Relaxed structures from a DFT study of an O vacancy near the interface of HfO2 on Si(001)

They can include metastable forms and reference structures, such as a clean host or a free molecule. Learned potentials proposed many of the starting structures, and made any amorphous part.

A periodic cell (H4Hf39O89Si104), relaxed in HSE06:
236
Lattice="10.8885 0 0 0 10.8885 0 -0.3885 -0.5417 31.6355" pbc="T T T"
O 1.302 9.343 0.197
O 1.177 4.126 0.297
Si 7.606 8.371 0.372
Si 0.15 10.491 0.403
Si 5.316 10.679 0.429
Si 2.413 3.078 0.532
Si 7.427 3.175 0.746
Si 5.814 4.968 0.723
Si 10.875 5.188 0.656
Si 2.364 8.216 0.714
Si 1.235 1.317 1.677
Si 9.3 9.48 1.675
Si 6.507 1.323 1.827
Si 9.292 4.028 1.916
Si 3.964 4.105 1.935
Si 6.681 6.787 1.895
Si 3.9 9.493 1.904
Si 1.126 6.737 1.992
Si 7.991 -0.026 3.099
Si 10.717 2.603 3.135
Si 2.53 0.018 3.186
Si 5.269 8.115 3.232
Si 10.599 8.151 3.193
Si 5.2 2.646 3.276
Si 2.578 5.436 3.284
Si 8.038 5.465 3.29
Si 9.339 1.3 4.525
Si 1.177 4.008 4.53
Si 1.133 9.517 4.515
Si 6.652 9.51 4.524
Si 3.86 1.311 4.631
Si 6.615 4.052 4.562
Si 3.901 6.799 4.629
Si 9.364 6.801 4.652
Si 5.277 -0.049 5.915
Si 10.679 -0.041 5.915
Si 7.992 2.681 5.895
Si 5.259 5.404 5.947
Si 10.744 5.395 5.921
Si 2.5 8.165 5.914
Si 7.971 8.163 5.942
Si 2.51 2.69 5.953
Si 1.146 1.323 7.281
Si 6.629 1.324 7.28
Si 3.888 4.048 7.309
Si 9.354 4.044 7.257
Si 1.189 6.768 7.3
Si 6.619 6.787 7.283
Si 3.894 9.495 7.266
Si 9.336 9.499 7.309
Si 2.535 -0.029 8.609
Si 5.264 2.679 8.649
Si 10.696 2.695 8.637
Si 8.001 5.42 8.603
Si 5.238 8.127 8.633
Si 7.975 -0.031 8.667
Si 2.544 5.414 8.678
Si 10.697 8.123 8.652
Si 3.873 1.314 9.996
Si 9.349 1.346 10.005
Si 1.165 4.038 10.022
Si 6.646 4.076 9.965
Si 9.34 6.748 10.011
Si 3.92 6.771 10.03
Si 1.199 9.495 9.978
Si 6.584 9.484 10.008
Si 10.744 -0.014 11.326
Si 8.005 2.745 11.334
Si 7.929 8.081 11.344
Si 5.212 -0.044 11.368
Si 2.528 2.668 11.378
Si 5.292 5.391 11.365
Si 10.707 5.403 11.392
Si 2.548 8.146 11.355
Si 6.569 1.42 12.611
Si 9.338 9.486 12.57
Si 3.922 4.023 12.707
Si 1.227 6.764 12.711
Si 1.182 1.316 12.779
Si 9.353 4.053 12.781
Si 6.612 6.723 12.791
Si 3.868 9.479 12.778
Si 7.974 0.036 13.793
Si 10.674 8.141 13.941
Si 5.257 2.689 14.113
Si 2.632 5.405 14.075
Si 5.207 8.076 14.126
Si 2.529 -0.038 14.18
Si -0.137 2.719 14.152
Si 7.985 5.367 14.189
Si 6.668 9.586 15.139
Si 9.233 1.308 15.283
Si 9.457 6.763 15.397
Si 1.103 9.409 15.413
Si 3.953 1.298 15.545
Si 1.3 4.087 15.498
Si 6.58 4.019 15.582
Si 3.91 6.709 15.613
Si 8.105 8.344 16.423
Si 1.971 7.603 16.631
Si 10.314 10.592 16.554
Si 5.542 -0.017 16.736
Si 0.322 5.855 16.703
Si 7.671 2.288 16.752
Si 2.903 2.957 16.871
Si 5.133 5.198 17.088
O 9.166 9.483 17.194
O 6.628 1.108 17.293
O 6.975 7.665 17.327
O 4.021 4.012 17.54
H 8.37 2.827 17.944
O 10.582 0.411 18.016
H 2.174 8.033 18.032
O 4.998 9.906 17.961
O -0.039 5.409 18.21
O 2.334 2.313 18.258
O 5.724 5.753 18.51
Hf 5.975 7.999 19.034
Hf 9.221 10.23 19.312
O 7.717 8.974 19.42
Hf 0.994 1.399 19.456
O 1.677 10.303 19.544
O 3.912 7.905 19.57
Hf 3.683 10.011 19.714
O 10.568 2.833 19.784
O 8.078 0.889 19.909
O 4.332 1.071 19.947
O 8.586 6.139 19.874
Hf 10.121 4.849 19.969
O 5.973 3.01 20.069
Hf 3.938 3.176 20.221
O 10.102 8.755 20.322
O 2.487 4.576 20.487
Hf 6.837 4.95 20.465
O 5.49 9.736 20.633
O 8.511 3.77 20.665
O 6.519 7.113 20.735
O 10.488 0.382 20.775
Hf 6.242 0.907 20.803
O 2.088 1.989 21.057
O 4.821 5.065 21.052
Hf 3.334 6.628 21.131
Hf 8.377 7.842 21.18
Hf 9.212 2.006 21.396
O 0.347 5.283 21.548
Hf 0.856 9.592 21.482
O 1.518 7.656 21.57
O 2.946 10.078 21.635
O 7.612 9.891 21.91
O 7.318 1.929 22.228
O 4.026 2.903 22.245
Hf 1.673 3.831 22.298
O 4.423 7.679 22.325
O 9.15 6.367 22.443
O 6.908 4.931 22.514
O -0.216 2.832 22.559
O 5.23 0.48 22.656
Hf 3.183 0.87 22.753
Hf 5.696 9.118 22.764
O 3.046 5.47 22.916
O 10.2 8.758 22.87
Hf 0.177 6.78 23.009
Hf 5.002 4.556 23.211
O 1.099 -0.209 23.256
O 7.415 7.959 23.254
O 9.251 0.756 23.409
O 2.046 2.277 23.682
Hf 8.621 9.756 23.722
Hf 7.858 6.002 24.04
Hf 0.217 1.504 24.098
Hf 6.759 1.483 24.138
O 0.897 5.085 24.072
O 1.654 7.772 24.329
O 5.882 3.222 24.425
O 6.648 10.346 24.436
O 3.323 -0.246 24.511
O 5.748 5.991 24.519
O 4.942 8.546 24.793
O 9.961 6.683 24.856
Hf 2.695 6.094 24.957
O 3.671 4.316 25.064
O 8.609 4.433 25.257
Hf 1.666 9.595 25.279
O 0.282 2.895 25.543
O 5.159 1.311 25.655
O 8.831 9.62 25.717
O 0.764 0.441 25.794
O 7.995 1.529 25.78
Hf -0.286 4.858 25.786
O 7.667 7.03 25.858
Hf 4.785 10.253 25.922
Hf 5.69 7.234 26.112
Hf 4.461 3.059 26.328
O 1.54 5.78 26.555
Hf 9.43 7.787 26.582
O 0.334 8.779 26.712
O 3.052 9.458 26.804
Hf 7.905 3.287 26.907
O 6.039 4.16 26.908
O 6.211 9.152 27.077
Hf 8.056 -0.142 27.346
O 2.594 2.719 27.313
Hf 0.553 1.862 27.357
O 9.883 3.436 27.394
O 9.974 6.03 27.521
O 9.859 0.538 27.855
O 4.53 0.264 27.966
O 7.162 1.677 28.07
O 6.171 6.708 28.12
Hf 2.551 6.765 28.137
O 8.946 8.935 28.219
O 1.474 0.249 28.544
O 3.806 5.284 28.582
Hf -0.047 9.75 28.688
O 4.803 2.931 28.79
O 7.891 4.31 28.766
Hf 3.108 9.947 28.834
Hf 5.94 4.857 28.898
Hf 10.266 4.681 29.033
O 1.62 8.509 29.011
O 0.65 3.006 29.09
Hf 2.621 3.642 29.125
O 1.347 5.398 29.147
O 4.251 8.272 29.099
O 6.932 -0.498 29.201
Hf 6.273 8.448 29.174
Hf 5.675 1.138 29.276
O 7.439 7.358 30.479
O 10.238 10.276 30.522
O 4.391 -0.132 30.611
O 2.815 2.465 30.752
O 5.348 4.853 30.802
H 7.256 2.298 30.903
O 9.845 5.159 30.909
H 2.632 7.004 31.194
O 6.016 8.97 31.576

A periodic cell (H4Hf39O89Si104), relaxed in HSE06:
236
Lattice="10.8885 0 0 0 10.8885 0 -0.3885 -0.5417 31.6355" pbc="T T T"
O 1.314 9.344 0.191
O 1.184 4.131 0.3
Si 7.609 8.372 0.374
Si 0.148 10.479 0.394
Si 5.323 10.685 0.424
Si 2.41 3.072 0.54
Si 7.432 3.174 0.747
Si 5.822 4.967 0.718
Si 10.873 5.186 0.651
Si 2.371 8.213 0.711
Si 1.228 1.311 1.672
Si 9.304 9.476 1.678
Si 6.511 1.323 1.828
Si 9.295 4.027 1.918
Si 3.969 4.105 1.93
Si 6.682 6.787 1.895
Si 3.906 9.493 1.898
Si 1.126 6.737 1.986
Si 7.995 -0.027 3.099
Si 10.718 2.601 3.135
Si 2.531 0.016 3.18
Si 5.272 8.116 3.231
Si 10.603 8.149 3.194
Si 5.204 2.648 3.276
Si 2.58 5.436 3.279
Si 8.041 5.466 3.289
Si 9.341 1.3 4.527
Si 1.181 4.008 4.527
Si 1.138 9.516 4.514
Si 6.655 9.51 4.524
Si 3.862 1.311 4.626
Si 6.618 4.053 4.563
Si 3.902 6.799 4.627
Si 9.368 6.799 4.652
Si 5.279 -0.048 5.912
Si 10.682 -0.042 5.914
Si 7.994 2.681 5.896
Si 5.261 5.405 5.946
Si 10.748 5.394 5.92
Si 2.503 8.164 5.914
Si 7.974 8.163 5.941
Si 2.514 2.69 5.95
Si 1.149 1.323 7.28
Si 6.631 1.324 7.279
Si 3.891 4.048 7.307
Si 9.357 4.044 7.257
Si 1.192 6.767 7.299
Si 6.622 6.787 7.282
Si 3.897 9.495 7.265
Si 9.339 9.499 7.309
Si 2.538 -0.029 8.608
Si 5.266 2.679 8.649
Si 10.7 2.695 8.637
Si 8.004 5.42 8.602
Si 5.242 8.128 8.632
Si 7.978 -0.031 8.667
Si 2.547 5.414 8.678
Si 10.7 8.123 8.652
Si 3.876 1.314 9.996
Si 9.352 1.345 10.004
Si 1.168 4.037 10.023
Si 6.649 4.076 9.964
Si 9.343 6.748 10.011
Si 3.924 6.771 10.029
Si 1.202 9.495 9.976
Si 6.588 9.484 10.008
Si 10.748 -0.014 11.325
Si 8.008 2.746 11.332
Si 7.932 8.081 11.344
Si 5.214 -0.044 11.368
Si 2.532 2.668 11.379
Si 5.295 5.391 11.365
Si 10.711 5.404 11.393
Si 2.552 8.147 11.354
Si 6.572 1.421 12.609
Si 9.343 9.485 12.569
Si 3.925 4.025 12.708
Si 1.231 6.765 12.711
Si 1.185 1.315 12.78
Si 9.356 4.053 12.782
Si 6.614 6.723 12.793
Si 3.871 9.477 12.779
Si 7.978 0.037 13.789
Si 10.678 8.141 13.943
Si 5.261 2.69 14.112
Si 2.636 5.408 14.077
Si 5.208 8.074 14.129
Si 2.531 -0.039 14.181
Si -0.132 2.72 14.153
Si 7.988 5.367 14.189
Si 6.673 9.587 15.135
Si 9.236 1.307 15.28
Si 9.461 6.761 15.398
Si 1.106 9.407 15.416
Si 3.957 1.298 15.543
Si 1.304 4.091 15.498
Si 6.585 4.019 15.584
Si 3.913 6.707 15.623
Si 8.107 8.342 16.42
Si 1.971 7.601 16.637
Si 10.313 10.59 16.552
Si 5.548 -0.016 16.731
Si 0.32 5.852 16.712
Si 7.677 2.288 16.751
Si 2.906 2.959 16.866
Si 5.141 5.192 17.098
O 9.166 9.482 17.192
O 6.634 1.108 17.293
O 6.973 7.659 17.318
O 4.03 4.003 17.55
H 8.374 2.827 17.943
O 10.573 0.414 18.014
H 2.171 8.034 18.038
O 5.006 9.902 17.953
O 2.319 2.315 18.243
O -0.048 5.404 18.218
O 5.736 5.742 18.523
Hf 5.983 8.005 19.028
Hf 9.221 10.235 19.313
Hf 0.988 1.405 19.448
O 7.731 8.963 19.41
O 1.682 10.315 19.528
O 3.923 7.908 19.559
Hf 3.687 10.014 19.703
O 10.543 2.834 19.787
O 8.072 0.887 19.915
O 4.334 1.079 19.914
O 8.575 6.136 19.867
Hf 10.118 4.851 19.984
O 5.981 3.019 20.073
Hf 3.937 3.177 20.208
O 10.112 8.757 20.319
O 2.503 4.572 20.46
Hf 6.834 4.968 20.482
O 5.505 9.754 20.62
O 8.506 3.797 20.735
O 6.522 7.125 20.738
O 10.489 0.383 20.771
Hf 6.23 0.932 20.788
O 2.091 1.992 21.037
O 4.833 5.059 21.065
Hf 3.352 6.625 21.123
Hf 8.392 7.844 21.174
Hf 9.215 2.007 21.407
O 0.382 5.286 21.531
Hf 0.858 9.598 21.474
O 1.543 7.665 21.56
O 2.947 10.082 21.619
O 7.655 9.835 21.896
O 7.314 1.931 22.225
O 4.027 2.886 22.239
Hf 1.677 3.824 22.29
O 4.419 7.702 22.307
O 9.223 6.363 22.415
O 5.229 0.474 22.645
O -0.223 2.838 22.567
O 6.873 5.04 22.585
Hf 3.179 0.856 22.754
Hf 5.719 9.111 22.751
O 3.032 5.445 22.881
O 10.233 8.748 22.885
Hf 0.268 6.78 23.015
O 1.1 -0.217 23.248
Hf 4.972 4.529 23.224
O 7.421 7.914 23.26
O 9.264 0.754 23.391
O 2.03 2.257 23.653
Hf 8.64 9.76 23.715
Hf 8.011 5.994 23.993
Hf 0.224 1.498 24.103
Hf 6.757 1.5 24.131
O 0.918 5.071 24.059
O 1.714 7.73 24.344
O 5.96 3.285 24.441
O 6.689 10.361 24.397
O 3.294 -0.241 24.519
O 5.146 6.037 24.601
O 9.97 6.677 24.841
O 4.966 8.613 24.777
Hf 2.853 6.054 24.955
O 3.532 4.122 25.063
O 8.67 4.411 25.218
Hf 1.652 9.562 25.278
O 5.144 1.328 25.608
O 0.325 2.879 25.56
O 8.804 9.577 25.711
O 0.731 0.406 25.793
O 8.002 1.523 25.763
Hf -0.215 4.846 25.782
O 7.598 6.928 25.784
Hf 4.762 10.277 25.918
Hf 5.633 7.258 26.112
Hf 4.426 3.029 26.375
O 1.597 5.78 26.539
Hf 9.379 7.755 26.572
O 0.292 8.73 26.704
O 3.038 9.462 26.802
Hf 7.891 3.301 26.863
O 6.014 4.173 26.9
O 6.206 9.177 27.065
Hf 8.032 -0.146 27.329
Hf 0.534 1.834 27.373
O 2.57 2.679 27.364
O 9.866 3.403 27.381
O 9.976 6.007 27.493
O 9.838 0.5 27.854
O 4.506 0.291 27.955
O 7.137 1.686 28.033
Hf 2.535 6.746 28.119
O 6.173 6.725 28.109
O 8.906 8.896 28.211
O 1.446 0.221 28.548
O 3.788 5.278 28.61
O 7.891 4.32 28.735
Hf -0.066 9.712 28.675
O 4.796 2.939 28.791
Hf 3.103 9.942 28.835
Hf 5.932 4.869 28.884
Hf 10.226 4.654 29.021
O 1.623 8.494 28.998
O 0.612 2.983 29.107
Hf 2.584 3.638 29.146
O 1.313 5.375 29.126
O 4.278 8.305 29.111
O 6.934 -0.479 29.191
Hf 6.296 8.46 29.173
Hf 5.668 1.15 29.267
O 7.446 7.358 30.481
O 10.221 10.236 30.511
O 4.397 -0.117 30.611
O 2.805 2.452 30.758
O 5.375 4.853 30.797
H 7.262 2.295 30.904
O 9.833 5.14 30.903
H 2.637 7 31.191
O 6.03 8.981 31.573

A periodic cell (H8Hf78O179Si208, charge +2), relaxed in HSE06:
473
Lattice="10.8885 10.8885 0 -10.8885 10.8885 0 -0.3885 -0.5417 31.6355" pbc="T T T"
O 1.33 9.364 0.199
O 1.325 20.236 0.169
O 1.197 4.133 0.265
O 1.196 15.025 0.277
Si -3.256 8.37 0.39
Si 7.659 8.382 0.44
Si 0.153 10.489 0.413
Si -5.527 10.687 0.441
Si 0.179 21.387 0.406
Si 2.411 3.062 0.51
Si 5.337 10.68 0.45
Si 2.404 13.951 0.548
Si 0.011 5.21 0.576
Si 2.375 8.223 0.716
Si 7.419 14.071 0.73
Si 5.814 15.865 0.711
Si -0.005 16.072 0.664
Si 2.388 19.112 0.705
Si -3.415 14.057 0.803
Si -4.984 15.873 0.836
Si 1.25 1.322 1.681
Si -1.569 9.475 1.691
Si 9.338 9.508 1.708
Si 1.232 12.202 1.69
Si 6.528 12.216 1.833
Si -1.581 4.057 1.852
Si 3.976 4.1 1.901
Si -4.204 6.789 1.893
Si -6.965 9.5 1.894
Si 3.922 9.484 1.909
Si -4.353 12.205 1.854
Si 3.967 14.991 1.923
Si 1.132 6.732 1.969
Si 6.737 6.814 1.989
Si -1.559 14.923 1.961
Si 1.142 17.635 1.978
Si -0.163 2.632 3.111
Si -2.874 10.858 3.123
Si 8.012 10.882 3.121
Si -5.607 8.12 3.236
Si -0.266 8.149 3.197
Si -8.333 10.915 3.187
Si 2.543 10.903 3.19
Si -0.146 13.492 3.17
Si -0.255 19.048 3.21
Si 2.596 5.433 3.263
Si -2.833 5.466 3.27
Si 5.291 8.135 3.273
Si -5.669 13.549 3.275
Si 5.212 13.543 3.275
Si 2.59 16.329 3.28
Si -2.794 16.363 3.349
Si 1.192 4.018 4.518
Si -4.222 9.508 4.532
Si 1.151 9.514 4.52
Si 6.673 9.533 4.548
Si -1.531 12.186 4.545
Si 9.361 12.218 4.525
Si 1.204 14.904 4.544
Si 1.163 20.418 4.52
Si -1.511 6.797 4.646
Si 3.909 6.797 4.63
Si -7.008 12.214 4.632
Si 3.876 12.205 4.632
Si -4.253 14.948 4.574
Si 6.635 14.946 4.554
Si 3.914 17.691 4.629
Si -1.478 17.708 4.69
Si -0.129 5.397 5.921
Si -2.903 8.16 5.946
Si 2.515 8.165 5.922
Si -5.594 10.845 5.919
Si -0.19 10.843 5.928
Si 5.293 10.854 5.931
Si 10.699 10.863 5.913
Si -2.882 13.571 5.909
Si 8.005 13.582 5.902
Si -0.11 16.287 5.947
Si 5.277 16.296 5.944
Si 2.52 19.059 5.923
Si 2.52 2.699 5.951
Si 5.273 5.409 5.953
Si 7.991 8.177 5.959
Si 2.531 13.582 5.964
Si 1.161 1.333 7.284
Si -1.52 4.052 7.261
Si 3.899 4.053 7.309
Si -4.255 6.787 7.286
Si 1.2 6.77 7.302
Si 6.633 6.793 7.287
Si -6.976 9.5 7.271
Si -1.539 9.496 7.313
Si 3.909 9.498 7.27
Si 9.356 9.517 7.314
Si -4.245 12.215 7.286
Si 1.163 12.214 7.287
Si 6.645 12.226 7.289
Si -1.518 14.937 7.264
Si 3.91 14.942 7.312
Si 1.216 17.664 7.315
Si -0.181 2.7 8.643
Si -2.874 5.423 8.612
Si -5.634 8.13 8.64
Si 5.252 8.132 8.64
Si -8.341 10.863 8.614
Si 2.549 10.86 8.617
Si -0.179 13.585 8.646
Si -2.874 16.313 8.608
Si 2.555 5.418 8.683
Si -0.179 8.124 8.66
Si -2.9 10.858 8.673
Si 7.989 10.867 8.676
Si -5.615 13.571 8.652
Si 5.279 13.575 8.661
Si 2.567 16.307 8.69
Si -0.175 19.021 8.658
Si -1.53 1.354 10.012
Si 1.176 4.043 10.025
Si -4.23 4.081 9.974
Si -6.951 6.775 10.04
Si -1.536 6.752 10.017
Si 3.93 6.775 10.032
Si -9.677 9.501 9.983
Si -4.29 9.487 10.012
Si 1.209 9.497 9.982
Si 6.598 9.491 10.01
Si -7.004 12.207 9.998
Si -1.529 12.236 10.009
Si 3.885 12.207 9.999
Si 1.18 14.93 10.025
Si -4.233 14.968 9.964
Si -1.535 17.644 10.01
Si -0.136 -0.01 11.331
Si -2.876 2.749 11.346
Si 7.942 8.086 11.345
Si -0.135 10.876 11.331
Si -2.877 13.636 11.337
Si 2.538 2.671 11.382
Si -5.585 5.391 11.379
Si -0.17 5.406 11.399
Si 5.301 5.392 11.368
Si -8.329 8.15 11.362
Si -2.947 8.084 11.351
Si 2.558 8.148 11.361
Si -5.667 10.848 11.371
Si 5.222 10.848 11.373
Si 2.539 13.558 11.385
Si -0.169 16.296 11.393
Si -1.539 9.488 12.573
Si 9.348 9.489 12.572
Si -4.314 12.312 12.614
Si 6.573 12.311 12.617
Si 3.932 4.024 12.706
Si 1.239 6.765 12.716
Si 3.932 14.909 12.715
Si 1.24 17.651 12.713
Si 1.19 1.32 12.781
Si -1.526 4.057 12.788
Si -4.265 6.726 12.797
Si 6.622 6.726 12.788
Si -7.01 9.484 12.782
Si 3.876 9.483 12.782
Si 1.191 12.207 12.783
Si -1.526 14.944 12.78
Si -2.907 10.927 13.793
Si 7.978 10.925 13.796
Si -0.203 8.145 13.943
Si -0.202 19.033 13.938
Si 2.642 5.401 14.081
Si -5.674 8.078 14.13
Si 5.216 8.078 14.127
Si -5.628 13.579 14.119
Si 5.261 13.572 14.127
Si 2.638 16.288 14.086
Si -0.13 2.719 14.159
Si -2.897 5.367 14.197
Si -8.353 10.857 14.185
Si 2.536 10.854 14.188
Si -0.132 13.608 14.158
Si -2.896 16.257 14.187
Si -4.217 9.592 15.135
Si 6.668 9.589 15.142
Si -1.655 1.314 15.282
Si -1.652 12.201 15.284
Si -1.426 6.768 15.392
Si -9.777 9.413 15.411
Si 1.109 9.417 15.416
Si -1.426 17.655 15.385
Si 1.303 4.091 15.505
Si 1.3 14.974 15.511
Si -4.302 4.018 15.587
Si -6.972 6.711 15.617
Si 3.919 6.712 15.616
Si -6.935 12.192 15.554
Si 3.955 12.182 15.563
Si -4.298 14.908 15.58
Si -2.784 8.345 16.416
Si 8.112 8.345 16.415
Si 10.315 10.593 16.541
Si 1.979 7.61 16.631
Si -0.578 10.592 16.554
Si 1.978 18.498 16.633
Si 0.324 5.864 16.697
Si -5.34 10.872 16.732
Si 0.321 16.753 16.697
Si 5.552 10.866 16.751
Si -3.216 13.174 16.756
Si 7.673 13.173 16.759
Si 2.911 2.973 16.884
Si 2.905 13.847 16.889
Si 5.148 5.201 17.087
Si 5.134 16.081 17.091
O -1.727 9.486 17.199
O 9.166 9.487 17.198
O -3.918 7.644 17.306
O 7 7.666 17.346
O -4.262 11.997 17.309
O 6.636 11.989 17.315
O 4.04 4.015 17.587
O 4.027 14.896 17.571
H -2.523 13.719 17.949
O -0.308 0.419 18.008
H -2.519 2.824 17.954
H 2.182 8.041 18.034
O -5.889 9.898 17.956
O 5.021 9.893 17.993
O -0.315 11.299 18.024
H 2.175 18.93 18.035
O -0.041 5.412 18.205
O -0.064 16.318 18.208
O 2.36 2.359 18.306
O 2.347 13.215 18.295
O -5.165 5.748 18.52
O 5.742 5.764 18.515
Hf -4.916 7.99 19.003
Hf 5.973 8.018 19.02
Hf -1.688 10.23 19.308
Hf 9.215 10.235 19.291
Hf 0.973 1.399 19.44
O -3.178 8.958 19.388
O 7.693 8.997 19.444
Hf 0.971 12.286 19.448
O -9.223 10.306 19.533
O -6.98 7.904 19.576
O 3.911 7.903 19.6
O 1.667 10.307 19.551
Hf -7.21 10.001 19.688
Hf 3.659 10.017 19.714
O -0.353 2.823 19.771
O -2.345 6.123 19.827
O -0.33 13.738 19.79
Hf -0.804 4.841 19.934
O -2.831 11.788 19.893
O 8.061 11.765 19.919
O -6.602 11.971 19.926
Hf -0.795 15.754 19.949
O -2.343 17.061 19.874
O 4.308 11.949 19.956
O -4.965 13.911 20.033
O 5.946 13.886 20.073
Hf -7.011 14.07 20.105
Hf 3.904 14.062 20.195
O -0.791 8.755 20.316
O -0.807 19.644 20.309
O 2.469 4.627 20.415
Hf -4.082 4.952 20.438
Hf -4.076 15.869 20.41
O 2.46 15.46 20.487
O -5.399 9.773 20.616
O -2.418 14.673 20.616
O -2.41 3.762 20.66
O -4.387 7.126 20.732
O 5.451 9.722 20.679
O -0.414 0.38 20.766
O 6.467 7.157 20.773
O -0.419 11.274 20.775
Hf 6.224 11.817 20.8
Hf -4.681 11.851 20.751
O 2.056 2.011 21.043
O 4.796 5.086 20.99
Hf 3.245 6.557 21.011
O 4.794 15.956 21.047
Hf -2.516 7.829 21.144
O 2.065 12.865 21.061
Hf 3.335 17.526 21.136
Hf -2.533 18.743 21.179
Hf -1.698 2.008 21.381
Hf -1.694 12.91 21.363
O 0.335 5.253 21.495
O 1.508 7.635 21.539
Hf -10.043 9.586 21.451
Hf 0.835 9.578 21.486
O 0.313 16.182 21.533
O -7.954 10.078 21.612
O 2.94 10.051 21.646
O 1.499 18.545 21.573
O -3.218 9.838 21.864
O 7.556 9.894 21.945
O -3.59 12.85 22.189
O 7.308 12.801 22.238
O -6.898 13.817 22.179
O 4.005 13.788 22.229
Hf 1.636 3.819 22.313
O -6.473 7.695 22.326
Hf 1.647 14.718 22.274
O -1.729 6.361 22.388
O -1.78 17.252 22.441
O -4.006 4.939 22.495
O 4.274 7.574 22.542
O -0.241 13.734 22.548
O -4.021 15.854 22.483
O -0.228 2.783 22.563
O -5.654 11.397 22.621
Hf -5.173 9.128 22.727
Hf 5.669 9.132 22.734
O 5.213 11.374 22.656
Hf -7.696 11.758 22.706
Hf 3.158 11.761 22.741
O 2.956 5.504 22.8
O -0.633 8.745 22.895
O 3.024 16.35 22.924
O -0.749 19.636 22.851
Hf 0.197 6.708 22.998
Hf 0.144 17.667 22.994
Hf -5.92 15.41 23.082
O -3.471 7.953 23.25
O -9.803 10.639 23.244
Hf 4.99 15.428 23.211
O 7.359 7.956 23.269
O 1.096 10.696 23.255
O 9.228 11.611 23.449
O -1.661 11.668 23.385
O 2.062 2.257 23.685
Hf 8.591 9.731 23.738
Hf -2.235 9.758 23.681
O 2.03 13.169 23.677
O 0.752 4.974 23.996
Hf -3.062 6.032 23.983
Hf -3.078 16.901 24.016
Hf 0.223 1.443 24.076
Hf 6.698 12.334 24.13
Hf -4.112 12.375 24.097
Hf 0.196 12.406 24.074
O 0.853 15.96 24.054
O 1.744 7.773 24.349
O -5.045 14.149 24.349
O 1.623 18.636 24.328
Hf 3.479 6.766 24.413
O 6.522 10.258 24.438
O -4.174 10.38 24.363
O 5.879 14.08 24.395
O -5.145 5.995 24.513
O 5.68 6.066 24.52
O -7.562 10.644 24.462
O 3.335 10.589 24.489
O -0.97 6.654 24.778
O -5.877 8.632 24.752
O -0.966 17.557 24.843
O 3.681 4.605 24.883
O 4.777 8.412 24.894
Hf 2.608 16.911 24.942
O 3.655 15.17 25.068
O -2.358 4.342 25.16
O -2.374 15.311 25.238
Hf -9.183 9.587 25.25
Hf 1.644 9.634 25.298
O 0.301 2.824 25.547
O 0.253 13.781 25.528
Hf -0.471 4.715 25.596
O -5.748 12.246 25.559
O 5.082 12.183 25.645
O -2.019 9.587 25.681
O 8.795 9.598 25.732
O -10.119 11.284 25.786
O 0.736 11.342 25.786
O 7.897 12.334 25.811
O -2.909 12.42 25.757
Hf -0.377 15.714 25.77
O -3.2 6.988 25.868
Hf -6.096 10.313 25.9
O -3.205 17.899 25.88
Hf 4.762 10.234 25.951
Hf -6.476 14.097 26.017
Hf -5.182 7.283 26.083
Hf 5.802 7.202 26.311
Hf 4.381 13.906 26.358
O -7.211 6.867 26.461
Hf -1.419 7.773 26.515
O 1.421 16.583 26.546
O 3.626 6.77 26.572
Hf -1.413 18.674 26.589
O 0.364 8.759 26.711
O 0.372 19.625 26.71
O -7.804 9.537 26.779
O 3.022 9.539 26.841
Hf -3.067 3.254 26.931
Hf -3.059 14.152 26.9
O 5.963 15.013 26.901
O -4.622 9.216 27.034
O -4.975 15.017 26.968
O 6.195 9.103 27.097
O 2.766 2.83 27.26
O -0.665 5.949 27.281
Hf -2.857 10.718 27.319
O 2.538 13.585 27.34
Hf 0.542 1.814 27.353
O -1.069 3.374 27.361
Hf 8.071 10.739 27.374
Hf 0.491 12.747 27.35
O -1.075 14.288 27.354
O -0.968 16.894 27.52
O -1.041 11.377 27.845
O -1.007 0.528 27.852
O -6.324 11.21 27.972
O 4.575 11.152 27.984
O -4.762 6.732 28.095
O -3.719 12.548 28.051
O 7.2 12.573 28.139
Hf 2.397 17.563 28.119
O -1.925 8.852 28.19
O 8.984 8.932 28.226
O 6.19 6.692 28.251
Hf 2.842 6.906 28.408
O -9.396 11.141 28.529
O 1.449 11.16 28.56
O 3.722 16.138 28.612
O -3.039 4.377 28.679
Hf -0.064 9.731 28.698
Hf -0.001 20.628 28.709
O 1.454 5.441 28.829
Hf -7.706 9.952 28.823
O 4.773 13.793 28.799
O -2.963 15.173 28.766
Hf -0.508 4.685 28.899
Hf -5.003 4.888 28.876
Hf 3.093 10.057 28.878
O 0.726 3.053 28.993
O 3.916 5.324 28.955
O -9.213 8.485 28.979
Hf -0.734 15.525 29.038
Hf 2.745 3.626 29.11
O 1.666 8.561 29.054
O 0.57 13.88 29.083
Hf -4.91 15.679 29.063
O 4.263 8.315 29.181
O -6.516 8.403 29.198
Hf -4.524 8.455 29.19
O -3.871 10.385 29.203
O 6.952 10.384 29.207
O -5.976 13.851 29.185
Hf 2.548 14.5 29.163
O 1.27 16.262 29.186
Hf 6.331 8.463 29.305
Hf -5.172 12.013 29.323
Hf 5.693 12.057 29.323
O -3.41 7.342 30.498
O 7.553 7.416 30.536
O -0.655 10.248 30.52
O 10.266 10.283 30.516
O -6.444 10.805 30.638
O 4.416 10.772 30.625
O -8.142 13.294 30.705
O 2.78 13.294 30.749
O -5.527 4.863 30.785
O -0.901 5.183 30.769
H 7.222 13.185 30.877
O -1.079 16.008 30.919
H -3.573 13.22 30.956
O -5.252 15.903 30.962
H 2.619 7.014 31.165
H 2.654 17.902 31.182
O -4.812 8.993 31.579
O 6.032 8.955 31.57
